Relaxed point defects in Sn3O4 (P21/c)

Each is one defect in a periodic cell, named by the atoms that it adds and removes. Nearby atoms may have rearranged, and its site needn't be the most stable one. Unless it was free, the lattice is the bulk crystal's, which may come from another functional.

Sb in place of one Sn atom (O32SbSn23, charge +1), loosely relaxed in HSE06:
56
Lattice="0 -9.6865 0 7.6651 -4.8433 5.7166 -8.6182 -4.8433 5.745" pbc="T T T"
O 0.698 -8.238 1.306
O 0.684 -3.364 1.299
O -0.913 -10.649 1.566
O -0.918 -5.781 1.565
Sn -0.236 -7.241 2.836
O 1.62 -11.195 2.896
O -2.083 -8.153 2.863
O 1.65 -6.414 2.895
O -2.148 -3.293 2.853
Sn -0.281 -2.442 2.852
Sb 2.188 -9.761 4.078
Sn -5.823 -9.69 4.071
O 0.48 -8.767 4.149
Sn -5.823 -4.82 4.065
Sn 2.315 -4.83 4.051
O 0.435 -3.874 4.146
O -1.156 -11.14 4.437
O -1.123 -6.33 4.446
Sn 5.121 -12.091 4.514
Sn -3.014 -7.249 4.524
Sn 5.136 -7.234 4.51
Sn -3.04 -12.102 4.553
O -2.358 -13.669 5.717
O 5.789 -13.638 5.707
O 1.418 -10.575 5.7
Sn -0.519 -9.692 5.75
O -2.373 -8.81 5.721
O 5.779 -8.8 5.698
O 1.414 -5.697 5.743
Sn -0.472 -4.842 5.727
O -6.742 -10.545 5.762
O -6.734 -5.712 5.751
Sn -6.057 -12.099 6.932
Sn -6.061 -7.276 6.903
Sn 2.074 -7.257 6.925
O 0.213 -13.062 7.017
Sn 2.096 -12.158 6.967
O 0.205 -8.241 7.006
O -1.388 -15.495 7.296
O -1.411 -10.653 7.306
Sn -3.25 -14.538 7.411
Sn 4.883 -14.534 7.385
Sn -3.29 -9.689 7.413
Sn 4.858 -9.688 7.373
O 1.159 -16.083 8.603
O -2.577 -12.98 8.585
Sn -0.708 -12.104 8.595
O 1.162 -11.213 8.583
O -2.599 -8.134 8.582
Sn -0.718 -7.268 8.59
O -0.018 -13.548 9.897
O -0.032 -8.716 9.887
O -1.636 -15.977 10.16
O -1.629 -11.132 10.166
Sn -0.957 -14.514 11.449
Sn -0.95 -19.361 11.456

Sb in place of one Sn atom (O32SbSn23, atomic moments summing to 0.4 μB), loosely relaxed in HSE06:
56
Lattice="0 -9.6865 0 7.6651 -4.8433 5.7166 -8.6182 -4.8433 5.745" pbc="T T T"
Sn 0.013 -4.849 0.008
O 0.659 -8.236 1.276
O 0.711 -3.388 1.334
O -0.913 -10.666 1.547
O -0.955 -5.815 1.541
Sn -0.243 -7.251 2.832
O -2.119 -3.318 2.828
O 1.65 -11.202 2.932
O -2.083 -8.182 2.867
O 1.62 -6.38 2.864
Sn -0.254 -2.431 2.868
Sn -5.827 -9.703 4.089
Sb 2.279 -9.665 4.069
Sn -5.824 -4.832 4.083
Sn 2.313 -4.843 4.057
O 0.496 -8.723 4.168
O 0.445 -3.87 4.174
O -1.207 -11.112 4.387
O -1.14 -6.325 4.43
Sn -3.06 -12.127 4.489
Sn 5.111 -12.093 4.495
Sn -3.022 -7.259 4.516
Sn 5.111 -7.283 4.467
O -2.331 -13.644 5.696
O 5.774 -13.645 5.695
O 1.329 -10.637 5.656
Sn -0.509 -9.701 5.723
O -2.37 -8.812 5.721
O 5.82 -8.783 5.69
O -6.766 -5.737 5.748
O 1.409 -5.741 5.735
Sn -0.467 -4.859 5.731
O -6.739 -10.581 5.767
Sn 2.08 -12.117 6.926
Sn 2.081 -7.289 6.944
O 0.228 -13.108 7.046
Sn -6.063 -12.172 6.961
O 0.204 -8.254 7.01
Sn -6.05 -7.251 6.953
O -1.422 -15.521 7.266
Sn -3.285 -14.536 7.342
O -1.414 -10.681 7.28
Sn 4.831 -9.677 7.319
Sn 4.88 -14.55 7.377
Sn -3.279 -9.714 7.402
O 1.129 -16.066 8.598
O -2.571 -13.023 8.563
Sn -0.709 -12.122 8.589
O 1.153 -11.209 8.58
O -2.593 -8.157 8.575
Sn -0.725 -7.272 8.58
O -0.014 -13.542 9.922
O -0.036 -8.728 9.879
O -1.639 -15.981 10.15
O -1.667 -11.131 10.126
Sn -0.97 -9.688 11.436

Sb in place of one Sn atom (O32SbSn23, charge -1), loosely relaxed in HSE06:
56
Lattice="0 -9.6865 0 7.6651 -4.8433 5.7166 -8.6182 -4.8433 5.745" pbc="T T T"
Sn 0.043 -4.86 0.043
O 0.593 -8.165 1.212
O 0.724 -3.34 1.341
O -0.891 -10.618 1.582
O -0.945 -5.771 1.588
Sn -0.228 -7.234 2.841
O -2.073 -3.284 2.814
Sn -0.202 -12.067 2.897
O 1.703 -11.137 2.933
O -2.093 -8.135 2.853
O 1.631 -6.366 2.875
Sb 2.408 -9.411 3.815
O 0.515 -8.727 4.122
Sn -5.828 -4.791 4.085
Sn 2.331 -4.841 4.059
Sn -5.821 -9.724 4.157
O 0.469 -3.862 4.175
O -1.179 -11.113 4.414
Sn -3.04 -12.113 4.472
Sn 5.094 -12.087 4.488
Sn 5.118 -7.297 4.475
O -1.116 -6.323 4.455
Sn -2.988 -7.272 4.552
Sn -0.443 -14.53 5.741
O 5.752 -13.671 5.669
O -2.316 -13.641 5.678
Sn -0.42 -9.719 5.746
O -2.312 -8.84 5.714
O 5.846 -8.787 5.692
O -6.729 -10.581 5.824
O 1.319 -10.646 5.813
O -6.743 -5.663 5.791
O 1.433 -5.728 5.752
Sn 2.078 -12.089 6.943
Sn -6.037 -12.325 7.027
O 0.202 -8.195 6.999
Sn 2.091 -7.297 6.966
Sn -6.04 -7.211 6.969
O 0.23 -13.118 7.072
O -1.419 -15.488 7.281
Sn -3.281 -14.506 7.324
O -1.378 -10.657 7.332
Sn 4.84 -9.642 7.327
Sn 4.878 -14.527 7.385
Sn -3.243 -9.72 7.392
Sn -0.729 -16.936 8.588
O 1.134 -16.065 8.635
O -2.567 -13.004 8.554
Sn -0.684 -12.124 8.613
O -2.601 -8.125 8.551
O 1.188 -11.26 8.688
O -0.068 -8.757 9.838
O -0.019 -13.568 9.931
O -1.636 -15.992 10.179
O -1.648 -11.165 10.173
Sn -0.975 -9.675 11.435

One interstitial Ag atom (AgO32Sn24, charge +3), loosely relaxed in r2SCAN+rVV10:
57
Lattice="0 -9.6865 0 7.6651 -4.8433 5.7166 -8.6182 -4.8433 5.745" pbc="T T T"
Sn 0.012 -4.838 0.049
Sn 0.059 -9.697 0.06
O 0.733 -8.295 1.383
O 0.634 -3.401 1.365
O -0.973 -5.9 1.519
O -1.023 -10.662 1.564
O 1.538 -11.17 2.84
Sn -0.351 -12.073 2.907
O -2.187 -8.113 2.927
Sn -0.264 -7.273 2.887
O 1.604 -6.359 2.893
O -2.173 -3.459 2.865
Sn 2.273 -9.663 4.029
Sn 2.287 -4.752 4.008
Sn -5.792 -4.914 4.114
Sn -5.867 -9.853 4.175
O 0.403 -8.713 4.2
O 0.409 -3.771 4.232
Ag -3.304 -10.171 4.29
Sn -3.408 -12.767 4.424
O -1.151 -6.218 4.434
Sn 5.178 -12.022 4.541
O -1.355 -11.106 4.479
Sn 5.17 -7.216 4.556
Sn -2.997 -7.096 4.64
O 5.872 -13.585 5.709
O 1.388 -10.619 5.696
O 5.794 -8.82 5.708
O 1.438 -5.675 5.714
Sn -0.446 -14.507 5.778
O -2.415 -13.739 5.831
O -6.745 -10.635 5.826
Sn -0.451 -9.702 5.789
O -2.345 -8.736 5.797
O -6.644 -5.724 5.788
Sn 2.127 -12.157 6.845
Sn 2.143 -7.241 6.835
O 0.302 -8.25 7.046
Sn -6.087 -7.324 7.023
O 0.251 -13.083 7.083
Sn -6.029 -12.158 7.06
O -1.341 -15.539 7.306
Sn 4.824 -14.426 7.27
Sn 4.82 -9.8 7.265
O -1.327 -10.603 7.398
Sn -3.239 -9.721 7.535
Sn -3.203 -14.625 7.619
O 1.216 -16.077 8.571
Sn -0.632 -12.097 8.639
O 1.291 -11.236 8.599
O -2.541 -8.138 8.642
Sn -0.655 -7.303 8.602
O -2.482 -13.009 8.669
O 0.097 -8.713 9.939
O 0.151 -13.521 9.985
O -1.56 -15.921 10.124
O -1.531 -11.151 10.229

One interstitial Ag atom (AgO32Sn24, charge -1), loosely relaxed in r2SCAN+rVV10:
57
Lattice="0 -9.6865 0 7.6651 -4.8433 5.7166 -8.6182 -4.8433 5.745" pbc="T T T"
Sn -0.012 -4.821 0.019
O 0.737 -3.394 1.313
O 0.73 -8.308 1.394
O -0.93 -10.71 1.527
O -0.944 -5.833 1.559
O -2.159 -8.208 2.814
Sn -0.178 -12.113 2.884
O 1.699 -11.217 2.879
Sn -0.291 -7.304 2.875
O 1.564 -6.33 2.928
O -2.033 -3.334 2.889
Sn -3.093 -11.435 3.88
Sn 2.366 -9.662 4.094
Sn -5.692 -4.852 4.094
Sn -5.769 -9.681 4.21
O 0.496 -8.678 4.218
Sn 2.363 -4.851 4.174
O 0.485 -3.858 4.216
O -1.081 -11.045 4.384
O -1.198 -6.328 4.412
Sn 5.166 -12.107 4.524
Sn -3.068 -7.286 4.493
Sn 5.116 -7.237 4.466
O 5.994 -13.555 5.697
O 1.436 -10.598 5.74
O -2.305 -8.776 5.745
O 5.784 -8.779 5.71
Sn -0.532 -4.851 5.722
O -2.489 -14.019 5.814
O -6.796 -10.609 5.81
Sn -0.421 -9.669 5.772
O -6.63 -5.756 5.784
O 1.342 -5.764 5.77
Sn -8.533 -4.906 5.782
Ag -3.693 -12.186 6.283
Sn 2.106 -12.139 6.946
O 0.205 -13.066 7.009
Sn -5.984 -7.314 6.984
Sn 2.168 -7.223 6.974
Sn -6.129 -12.088 7.078
O 0.352 -8.302 7.127
Sn 4.785 -14.554 7.174
O -1.343 -10.633 7.34
O -1.202 -15.58 7.387
Sn -3.24 -9.671 7.428
Sn 4.865 -9.667 7.412
Sn -3.124 -14.837 7.602
O -2.522 -13.046 8.565
Sn -0.663 -12.123 8.611
O 1.208 -11.244 8.636
O -2.486 -8.147 8.61
Sn -0.582 -17.001 8.688
O 1.28 -16.084 8.705
O 0.018 -13.558 9.934
O 0.094 -8.724 9.994
O -1.61 -15.935 10.144
O -1.593 -11.156 10.168

One interstitial Ag atom (AgO32Sn24, atomic moments summing to 0.6 μB), relaxed in r2SCAN+rVV10:
57
Lattice="0 -9.6865 0 7.6651 -4.8433 5.7166 -8.6182 -4.8433 5.745" pbc="T T T"
Sn 0.005 -4.818 0.013
O 0.675 -8.285 1.349
O 0.738 -3.392 1.306
O -0.914 -10.696 1.56
O -0.927 -5.841 1.551
O -2.144 -8.183 2.848
Sn -0.168 -12.111 2.883
O 1.705 -11.22 2.872
Sn -0.274 -7.286 2.888
O 1.59 -6.356 2.893
O -2.017 -3.362 2.868
Sn -3.093 -11.683 4.035
Sn -5.781 -9.653 4.122
Sn 2.364 -9.659 4.075
Sn -5.716 -4.856 4.087
Sn 2.356 -4.852 4.119
O 0.481 -8.699 4.194
O 0.495 -3.86 4.195
O -1.114 -11.09 4.406
O -1.18 -6.306 4.423
Sn 5.118 -7.267 4.49
Sn -3.053 -7.249 4.518
Sn 5.171 -12.081 4.576
Sn -0.505 -14.519 5.721
O 5.887 -13.642 5.701
O 1.434 -10.589 5.724
O -2.303 -8.756 5.748
O 5.789 -8.803 5.709
O -2.451 -13.92 5.79
O -6.753 -10.568 5.769
Sn -0.43 -9.678 5.76
O -6.658 -5.752 5.773
O 1.379 -5.742 5.752
Sn -8.564 -4.906 5.766
Ag -3.649 -12.135 6.596
Sn 2.111 -12.136 6.918
Sn 2.154 -7.253 6.932
O 0.211 -13.051 7.004
Sn -6.18 -12.102 6.986
Sn -5.99 -7.304 6.962
O 0.327 -8.294 7.102
Sn 4.841 -14.561 7.311
O -1.356 -10.613 7.348
O -1.209 -15.569 7.367
Sn 4.874 -9.707 7.397
Sn -3.234 -9.578 7.438
Sn -3.127 -14.838 7.551
O -2.528 -13.053 8.572
Sn -0.662 -12.109 8.604
O 1.219 -11.247 8.62
O -2.503 -8.107 8.636
Sn -0.583 -16.989 8.675
O 1.286 -16.096 8.671
O 0.007 -13.56 9.905
O 0.067 -8.728 9.978
O -1.586 -15.958 10.17
O -1.603 -11.168 10.17

One interstitial Ag atom (AgO32Sn24, charge +2, atomic moments summing to 0.8 μB), loosely relaxed in r2SCAN+rVV10:
57
Lattice="0 -9.6865 0 7.6651 -4.8433 5.7166 -8.6182 -4.8433 5.745" pbc="T T T"
Sn 0.062 -9.711 0.046
Sn -0.037 -4.857 0.051
O 0.649 -3.412 1.341
O 0.74 -8.288 1.355
O -0.974 -5.898 1.546
O -0.96 -10.66 1.586
Sn -0.279 -12.098 2.902
O 1.605 -11.219 2.855
O -2.167 -8.108 2.912
Sn -0.239 -7.301 2.878
O 1.625 -6.383 2.89
O -2.1 -3.449 2.87
Sn 2.311 -9.692 4.046
Sn 2.327 -4.801 4.031
Sn -5.967 -9.76 4.118
Sn -5.777 -4.859 4.104
Ag -3.426 -9.92 4.243
O 0.41 -8.777 4.167
O 0.461 -3.804 4.243
Sn -3.124 -12.502 4.509
Sn 5.134 -12.058 4.546
O -1.33 -11.166 4.481
O -1.07 -6.252 4.451
Sn 5.124 -7.237 4.556
Sn -2.953 -7.037 4.638
O 5.881 -13.591 5.713
O 1.391 -10.64 5.71
O 5.752 -8.831 5.725
Sn -0.396 -14.539 5.8
O -2.351 -13.774 5.82
O -6.785 -10.615 5.789
Sn -0.449 -9.714 5.775
O -2.297 -8.692 5.81
O -6.663 -5.743 5.771
O 1.481 -5.708 5.751
Sn 2.118 -12.144 6.921
Sn 2.144 -7.283 6.909
Sn -6.034 -12.136 7.001
Sn -6.072 -7.332 6.98
O 0.248 -13.102 7.113
O 0.29 -8.28 7.056
O -1.351 -15.56 7.311
Sn 4.859 -14.472 7.265
O -1.377 -10.632 7.349
Sn 4.814 -9.79 7.337
Sn -3.267 -9.694 7.477
Sn -3.216 -14.626 7.583
O 1.17 -16.084 8.584
O -2.547 -12.987 8.637
Sn -0.684 -12.078 8.634
O 1.232 -11.229 8.627
O -2.577 -8.159 8.642
Sn -0.688 -7.325 8.607
O 0.048 -8.725 9.932
O -0.008 -13.526 9.965
O -1.619 -15.941 10.125
O -1.599 -11.136 10.211

One interstitial Ag atom (AgO64Sn48, charge +1), loosely relaxed in r2SCAN+rVV10:
113
Lattice="8.1417 9.6865 -0.0142 -8.1417 9.6865 0.0142 7.1886 0 11.4473" pbc="T T T"
Sn -0.023 4.848 0.013
O -6.283 8.746 0.038
O 1.941 8.771 0.016
Sn 0.082 9.661 0.027
O -1.775 10.568 0.042
O 1.961 13.691 0.041
Sn 0.075 14.563 0.039
Sn 2.59 7.222 1.23
Sn 2.619 12.111 1.213
O 0.694 1.482 1.279
Sn 2.552 2.472 1.264
O 0.689 6.3 1.3
O 0.747 11.14 1.306
O 0.721 16.001 1.335
Sn 2.604 16.935 1.254
O -0.944 3.882 1.579
O -0.878 8.721 1.598
O 7.234 8.74 1.563
O -0.886 13.55 1.56
Sn -2.821 4.846 1.688
Sn -2.753 9.67 1.695
Sn 5.333 9.666 1.654
Sn -2.767 14.513 1.684
O 6.034 6.406 2.836
O 5.998 11.227 2.84
Sn 7.878 12.102 2.843
O 1.612 3.331 2.893
O -2.121 6.396 2.867
Sn -0.226 7.255 2.882
Sn 7.913 7.299 2.869
O 1.669 8.125 2.897
O -2.093 11.238 2.863
Sn -0.203 12.107 2.872
O 1.675 12.995 2.887
O 1.666 17.846 2.898
Sn 2.342 4.872 4.069
Sn 2.345 9.696 4.065
Sn 10.487 9.718 4.057
O 8.593 10.653 4.12
Sn 2.326 14.575 4.056
O 0.455 5.802 4.168
O 0.467 10.654 4.172
O 0.441 15.518 4.164
O 6.975 8.251 4.435
O -1.141 13.081 4.439
O 6.971 13.062 4.424
Sn 5.096 7.292 4.513
O -1.149 8.225 4.455
Sn -3.019 12.129 4.542
Sn 5.08 12.126 4.517
Sn -3.032 7.273 4.559
O 1.43 3.965 5.738
Sn 7.652 4.863 5.718
O 5.769 5.739 5.705
O 9.551 8.816 5.722
Sn -0.467 9.687 5.739
Sn 7.676 9.715 5.704
O -2.348 10.57 5.731
O 5.795 10.607 5.724
O 1.403 13.683 5.734
Sn 7.668 14.501 5.709
O 5.783 15.387 5.714
O 1.419 8.814 5.753
Sn 2.081 7.198 6.851
Sn 10.225 7.252 6.892
Sn 2.075 12.123 6.884
Sn 10.317 12.112 6.883
O 0.195 6.283 6.998
O 8.33 6.315 7.015
O 0.207 11.164 7.024
O 8.43 11.151 6.98
O 6.716 3.89 7.288
O -1.385 8.723 7.319
O 6.75 8.769 7.285
O 6.781 13.558 7.311
Sn 4.844 4.858 7.391
Sn -3.279 9.663 7.4
Sn 4.882 9.729 7.411
Sn 4.877 14.485 7.392
O 5.517 1.542 8.578
Sn 7.388 2.415 8.57
O 5.503 6.447 8.556
Sn 7.398 7.315 8.564
O 1.18 8.041 8.573
O 9.319 8.126 8.596
O 5.657 11.246 8.602
Sn 7.548 12.099 8.559
O 9.411 12.983 8.589
O 1.105 13.1 8.571
O 5.527 16.056 8.579
Sn 7.407 16.91 8.566
Sn 9.912 5.089 9.724
Sn 1.838 9.477 9.801
Sn 10.05 9.667 9.775
Sn 10.043 14.562 9.781
O 8.017 5.859 9.877
O -0.013 10.625 9.864
O 8.183 10.636 9.883
O 8.144 15.496 9.876
Ag 2.431 12.007 10.054
O 6.504 3.376 10.168
O 6.498 8.265 10.161
O 6.686 13.08 10.174
O 6.519 17.902 10.154
Sn 4.609 2.439 10.268
Sn 4.624 7.301 10.271
Sn 4.918 12.132 10.325
Sn 4.645 16.953 10.282
Sn 7.187 0.013 11.44
O 9.081 4.033 11.44
O 5.289 5.736 11.445
O 13.445 10.566 11.425
O 5.347 15.379 11.433

One interstitial Cu atom (CuO32Sn24, charge +3), loosely relaxed in r2SCAN+rVV10:
57
Lattice="0 -9.6865 0 7.6651 -4.8433 5.7166 -8.6182 -4.8433 5.745" pbc="T T T"
Sn 0.054 -9.688 0.049
Sn 0.044 -4.854 0.036
O 0.714 -8.286 1.378
O 0.655 -3.417 1.355
O -0.963 -5.889 1.526
O -1.011 -10.66 1.564
O 1.536 -11.184 2.84
Sn -0.348 -12.084 2.876
O -2.205 -8.106 2.934
Sn -0.278 -7.272 2.89
O 1.593 -6.37 2.914
O -2.168 -3.442 2.852
Sn 2.248 -9.677 4.042
Sn 2.264 -4.738 3.998
Sn -5.766 -4.877 4.118
Sn -5.769 -9.879 4.195
O 0.353 -8.765 4.173
O 0.379 -3.76 4.232
Cu -3.217 -10.081 4.309
O -1.492 -11.088 4.435
Sn -3.281 -12.586 4.458
Sn 5.172 -12.042 4.535
O -1.15 -6.247 4.462
Sn 5.187 -7.226 4.554
Sn -3.021 -7.089 4.643
O 5.841 -13.61 5.719
O 1.336 -10.649 5.682
O -2.433 -8.836 5.722
O 5.822 -8.821 5.707
O 1.44 -5.66 5.715
Sn -0.448 -14.512 5.788
O -2.398 -13.716 5.828
O -6.711 -10.659 5.822
Sn -0.485 -9.709 5.79
O -6.647 -5.705 5.788
Sn 2.131 -7.242 6.83
Sn 2.125 -12.145 6.861
O 0.269 -8.232 7.016
Sn -6.083 -7.31 6.999
O 0.258 -13.085 7.088
Sn -6.034 -12.174 7.084
O -1.353 -15.539 7.311
Sn 4.828 -14.448 7.323
Sn 4.828 -9.784 7.263
O -1.335 -10.622 7.395
Sn -3.211 -14.604 7.605
Sn -3.249 -9.749 7.555
O 1.235 -16.071 8.574
O 1.296 -11.22 8.606
O -2.539 -8.143 8.624
Sn -0.647 -7.295 8.605
O -2.455 -13.021 8.678
Sn -0.602 -12.108 8.661
O 0.084 -8.713 9.927
O 0.215 -13.544 9.988
O -1.561 -15.939 10.134
O -1.521 -11.157 10.233

One interstitial Cu atom (CuO32Sn24, charge -1), loosely relaxed in r2SCAN+rVV10:
57
Lattice="0 -9.6865 0 7.6651 -4.8433 5.7166 -8.6182 -4.8433 5.745" pbc="T T T"
Sn 0.015 -4.83 0.037
O 0.688 -8.219 1.282
O 0.731 -3.398 1.333
O -0.952 -10.655 1.533
O -0.923 -5.776 1.613
Sn -0.226 -12.082 2.848
O -2.059 -8.166 2.85
O -2.128 -3.226 2.768
O 1.645 -11.161 2.876
Sn -0.206 -7.255 2.873
O 1.653 -6.354 2.883
Sn -5.83 -9.632 4.079
Sn -5.9 -4.893 4.113
Sn 2.316 -4.78 4.06
Sn 2.365 -9.683 4.153
O 0.504 -8.676 4.2
O 0.447 -3.834 4.174
O -1.162 -11.018 4.344
Sn -3.024 -11.982 4.448
Sn 5.055 -11.971 4.528
Sn 5.056 -7.263 4.509
Sn -3.032 -7.222 4.486
O -1.123 -6.322 4.472
Cu -3.844 -4.906 5.395
O -2.225 -13.482 5.563
Sn -0.502 -14.509 5.75
Sn 7.587 -14.498 5.691
O 5.729 -13.623 5.699
Sn -0.496 -9.646 5.723
O -2.385 -8.75 5.728
O 5.803 -8.794 5.694
O -6.927 -5.827 5.698
O -6.715 -10.551 5.759
O 1.353 -10.591 5.764
O 1.408 -5.687 5.752
Sn 2.076 -7.259 6.93
Sn -6.029 -7.202 6.946
Sn -6.03 -12.113 6.954
Sn 2.083 -12.107 6.976
O 0.193 -8.21 7.038
O 0.217 -13.095 7.063
O -1.435 -10.656 7.255
O -1.419 -15.464 7.354
Sn 4.847 -14.524 7.385
Sn -3.296 -9.67 7.414
Sn 4.836 -9.689 7.366
Sn -3.42 -14.86 7.837
Sn -0.72 -16.929 8.619
O 1.168 -16.051 8.62
O -2.683 -13.009 8.565
Sn -0.798 -12.13 8.568
O 1.083 -11.211 8.604
O -2.586 -8.153 8.623
O -0.07 -13.55 9.896
O -0.029 -8.696 9.903
O -1.735 -11.086 10.085
O -1.598 -16.005 10.239

One interstitial Cu atom (CuO32Sn24, atomic moments summing to 0.6 μB), loosely relaxed in r2SCAN+rVV10:
57
Lattice="0 -9.6865 0 7.6651 -4.8433 5.7166 -8.6182 -4.8433 5.745" pbc="T T T"
Sn -0.016 -4.825 0.031
O 0.666 -8.22 1.292
O 0.698 -3.382 1.318
O -0.983 -10.663 1.559
O -0.934 -5.779 1.611
Sn -0.236 -12.091 2.867
O 1.633 -11.183 2.872
O -2.08 -8.17 2.857
Sn -0.213 -7.248 2.878
O 1.657 -6.366 2.875
O -2.13 -3.252 2.87
Sn 2.358 -9.662 4.092
Sn -5.835 -9.628 4.096
Sn -5.966 -4.847 4.074
Sn 2.333 -4.806 4.058
O 0.485 -8.683 4.195
O 0.449 -3.865 4.167
O -1.121 -11.073 4.42
Sn -3.002 -11.962 4.547
Sn 5.052 -12.028 4.51
Sn -3.002 -7.309 4.51
Sn 5.052 -7.245 4.529
O -1.126 -6.324 4.476
Cu -3.774 -4.981 5.018
Sn -0.464 -14.52 5.748
Sn 7.582 -14.512 5.727
O -2.29 -13.553 5.714
O 5.719 -13.62 5.711
O -2.365 -8.803 5.737
O 5.78 -8.769 5.73
O -6.878 -5.762 5.728
O -6.749 -10.55 5.759
O 1.412 -10.559 5.76
Sn -0.454 -9.656 5.752
O 1.429 -5.702 5.755
Sn -6.056 -12.115 6.938
Sn -6.063 -7.231 6.937
Sn 2.091 -12.104 6.956
Sn 2.094 -7.258 6.956
O 0.221 -13.079 7.05
O 0.211 -8.219 7.066
O -1.405 -15.462 7.326
O -1.418 -10.653 7.281
Sn 4.816 -14.529 7.389
Sn -3.287 -9.691 7.437
Sn 4.84 -9.668 7.408
Sn -3.354 -14.683 7.604
Sn -0.728 -16.908 8.613
O 1.164 -16.043 8.634
O -2.664 -12.977 8.577
Sn -0.776 -12.119 8.583
O 1.094 -11.204 8.591
O -2.602 -8.121 8.596
O -0.068 -13.542 9.902
O -0.079 -8.677 9.918
O -1.713 -11.093 10.121
O -1.656 -15.958 10.192

One interstitial Cu atom (CuO64Sn48, charge +1), loosely relaxed in r2SCAN+rVV10:
113
Lattice="8.1417 9.6865 -0.0142 -8.1417 9.6865 0.0142 7.1886 0 11.4473" pbc="T T T"
O -6.259 8.836 0.034
O 1.896 8.801 0.014
Sn 0.016 9.687 0.002
O -1.901 10.521 0.032
O 1.895 13.659 0.011
Sn 2.411 2.454 1.183
Sn 2.568 7.235 1.186
Sn 2.581 12.097 1.184
Sn 2.56 16.942 1.18
O 0.635 1.463 1.29
O 0.692 6.277 1.292
O 0.684 11.16 1.285
O 0.676 16.009 1.286
Cu -3.324 12.169 1.46
O -0.952 3.886 1.571
O -0.853 8.695 1.588
O 7.217 8.74 1.568
O -0.904 13.596 1.59
Sn -2.83 4.844 1.677
Sn -2.76 9.47 1.713
Sn 5.321 9.674 1.653
Sn -2.769 14.635 1.661
O 6.005 6.445 2.848
O -2.149 11.24 2.798
O 5.973 11.24 2.844
O 1.589 3.308 2.879
O -2.125 6.397 2.855
Sn -0.214 7.228 2.886
Sn 7.917 7.294 2.861
O 1.678 8.099 2.89
Sn -0.209 12.127 2.873
Sn 7.845 12.119 2.871
O 1.672 12.986 2.878
O 1.663 17.833 2.877
Sn 2.328 9.695 4.045
Sn 10.461 9.713 4.048
Sn 2.327 4.839 4.074
O 0.428 10.633 4.135
O 8.567 10.654 4.131
Sn 2.329 14.555 4.063
O 0.432 15.491 4.142
O 0.45 5.782 4.174
O -1.153 8.221 4.435
O 6.982 8.237 4.439
O -1.165 13.06 4.438
O 6.945 13.073 4.448
Sn 5.06 12.122 4.539
Sn -3.041 7.275 4.552
Sn 5.096 7.31 4.562
Sn -3.045 12.13 4.587
O 1.405 3.947 5.746
Sn 7.659 4.851 5.714
O 5.771 5.72 5.697
O 1.414 8.811 5.735
O 9.544 8.821 5.725
Sn -0.472 9.676 5.731
Sn 7.659 9.705 5.722
O -2.362 10.545 5.705
O 5.767 10.572 5.714
O 1.397 13.653 5.733
Sn 7.662 14.515 5.737
O 5.783 15.405 5.716
Sn 2.094 7.256 6.924
Sn 10.226 7.259 6.903
Sn 2.079 12.095 6.915
Sn 10.237 12.088 6.923
O 0.213 6.301 7.018
O 8.34 6.312 7
O 0.195 11.147 7.013
O 8.347 11.153 7.012
O 6.73 3.882 7.282
O -1.399 8.72 7.304
O 6.734 8.736 7.291
O 6.739 13.569 7.316
Sn 4.85 4.838 7.389
Sn -3.285 9.663 7.4
Sn 4.848 9.674 7.389
Sn 4.852 14.516 7.392
O 5.527 1.544 8.56
Sn 7.41 2.426 8.576
O 5.529 6.405 8.563
Sn -0.715 7.258 8.588
Sn 7.419 7.281 8.577
O 1.169 8.143 8.607
O 9.312 8.141 8.592
O 5.543 11.224 8.585
Sn 7.434 12.111 8.594
O 1.158 12.984 8.598
O 9.321 12.982 8.601
O 5.535 16.078 8.565
Sn 9.967 4.865 9.752
Sn 1.841 9.709 9.781
Sn 10.003 9.694 9.773
Sn 10.002 14.547 9.772
O 8.089 5.812 9.86
O 8.119 10.648 9.875
O -0.041 10.664 9.892
O 8.112 15.49 9.865
O 6.475 3.391 10.147
O 6.498 17.912 10.144
Sn 4.599 2.428 10.244
Sn 4.609 7.293 10.238
O 6.5 8.235 10.161
O 6.5 13.059 10.177
Sn 4.611 16.98 10.227
Sn 4.633 12.091 10.252
O 9.017 3.966 11.423
Sn 7.142 4.862 11.43
O 5.273 5.743 11.439
Sn 15.31 9.676 11.417
O 13.431 10.561 11.416
Sn 7.203 14.535 11.444
O 5.319 15.442 11.429
